Relaxed structures: Fm-3m NaBr(100) on R3m GeTe(11-20)

3 cells of NaBr(100) on 2 of GeTe(11-20), with [011] along [1-10-1]; the film is strained by +4.3% and −4.5% in the plane and +0.2% along its normal. The learned potential PET-MAD placed the film on the substrate, for up to three pairs of terminations. DFT then relaxed up to 6 Å on each side of the interface, with the rest of the substrate held and the rest of the film rigid, and the same atoms of each slab alone.

The interface (21 Br, 22 Ge, 21 Na and 22 Te atoms), relaxed in r2SCAN+rVV10:
86
Lattice="4.3195 0 0 0.562 12.0039 0 0 0 56" pbc="T T F"
Te 4.105 2.761 7.09
Te 4.386 8.762 7.09
Ge 4.02 0.068 7.36
Ge 4.301 6.07 7.36
Ge 2.08 2.937 8.971
Ge 2.361 8.939 8.971
Te 2.084 5.783 9.164
Te 2.365 11.785 9.164
Ge 4.233 0.078 11.436
Te 4.142 2.795 11.357
Ge 4.514 6.08 11.436
Te 4.423 8.796 11.357
Ge 2.281 2.988 13.421
Te 2.133 5.795 13.421
Ge 2.562 8.99 13.421
Te 2.414 11.797 13.421
Te 4.152 2.794 15.509
Ge 4.582 5.989 15.509
Te 4.433 8.796 15.509
Ge 4.863 11.991 15.509
Ge 2.281 2.988 17.597
Te 2.133 5.795 17.597
Ge 2.562 8.99 17.597
Te 2.414 11.797 17.597
Te 4.152 2.794 19.686
Ge 4.582 5.989 19.686
Te 4.433 8.796 19.686
Ge 4.863 11.991 19.686
Ge 2.281 2.988 21.774
Te 2.133 5.795 21.774
Ge 2.562 8.99 21.774
Te 2.414 11.797 21.774
Ge 4.224 0.069 23.761
Ge 4.498 6.072 23.764
Te 4.124 2.781 23.853
Te 4.393 8.787 23.875
Te 2.075 5.789 25.999
Ge 2.073 2.952 26.088
Ge 2.357 8.91 26.142
Te 2.345 11.78 26.08
Ge 4.309 6.066 27.841
Ge 4.013 0.131 27.894
Te 4.079 2.793 27.961
Te 4.369 8.734 28.019
Br 1.835 5.708 30.867
Na 3.875 3.644 31.112
Br 1.648 1.627 31.155
Na 4.097 7.744 31.18
Br 2.034 9.722 31.229
Na 4.271 11.657 31.279
Na 1.827 5.687 34.014
Na 1.636 1.684 34.078
Br 3.895 3.706 34.053
Br 4.08 7.664 34.094
Na 2.021 9.694 34.113
Br 4.271 11.696 34.167
Br 1.639 1.689 37.044
Na 3.893 3.689 37.044
Br 1.827 5.69 37.044
Na 4.08 7.691 37.044
Br 2.014 9.691 37.044
Na 4.268 11.692 37.044
Na 1.639 1.689 39.996
Br 3.893 3.689 39.996
Na 1.827 5.69 39.996
Br 4.08 7.691 39.996
Na 2.014 9.691 39.996
Br 4.268 11.692 39.996
Br 1.639 1.689 42.947
Na 3.893 3.689 42.947
Br 1.827 5.69 42.947
Na 4.08 7.691 42.947
Br 2.014 9.691 42.947
Na 4.268 11.692 42.947
Na 1.649 1.692 45.92
Br 3.892 3.684 45.881
Na 1.836 5.694 45.92
Br 4.079 7.685 45.881
Na 2.023 9.695 45.92
Br 4.266 11.686 45.881
Na 3.895 3.687 48.779
Na 4.082 7.689 48.779
Na 4.27 11.69 48.779
Br 1.64 1.684 48.913
Br 1.827 5.686 48.913
Br 2.015 9.687 48.913

The strained slab of Fm-3m NaBr(100) alone (21 Br and 21 Na atoms), relaxed in r2SCAN+rVV10:
42
Lattice="4.3195 0 0 0.562 12.0039 0 0 0 32" pbc="T T F"
Br 1.63 1.688 7.086
Br 1.816 5.687 7.086
Br 2.007 9.689 7.093
Na 3.872 3.687 7.212
Na 4.073 7.682 7.217
Na 4.259 11.69 7.235
Na 1.63 1.691 10.071
Br 3.886 3.689 10.111
Na 1.818 5.688 10.066
Br 4.071 7.687 10.113
Na 2.01 9.69 10.07
Br 4.259 11.692 10.121
Br 1.631 1.692 13.045
Na 3.884 3.693 13.045
Br 1.818 5.694 13.045
Na 4.071 7.694 13.045
Br 2.005 9.695 13.045
Na 4.259 11.696 13.045
Na 1.631 1.692 15.997
Br 3.884 3.693 15.997
Na 1.818 5.694 15.997
Br 4.071 7.694 15.997
Na 2.005 9.695 15.997
Br 4.259 11.696 15.997
Br 1.631 1.692 18.948
Na 3.884 3.693 18.948
Br 1.818 5.694 18.948
Na 4.071 7.694 18.948
Br 2.005 9.695 18.948
Na 4.259 11.696 18.948
Na 1.64 1.696 21.921
Br 3.883 3.687 21.882
Na 1.827 5.697 21.921
Br 4.07 7.689 21.882
Na 2.015 9.698 21.921
Br 4.257 11.69 21.882
Na 3.886 3.691 24.78
Na 4.074 7.692 24.78
Na 4.261 11.694 24.78
Br 1.631 1.688 24.914
Br 1.819 5.689 24.914
Br 2.006 9.69 24.914
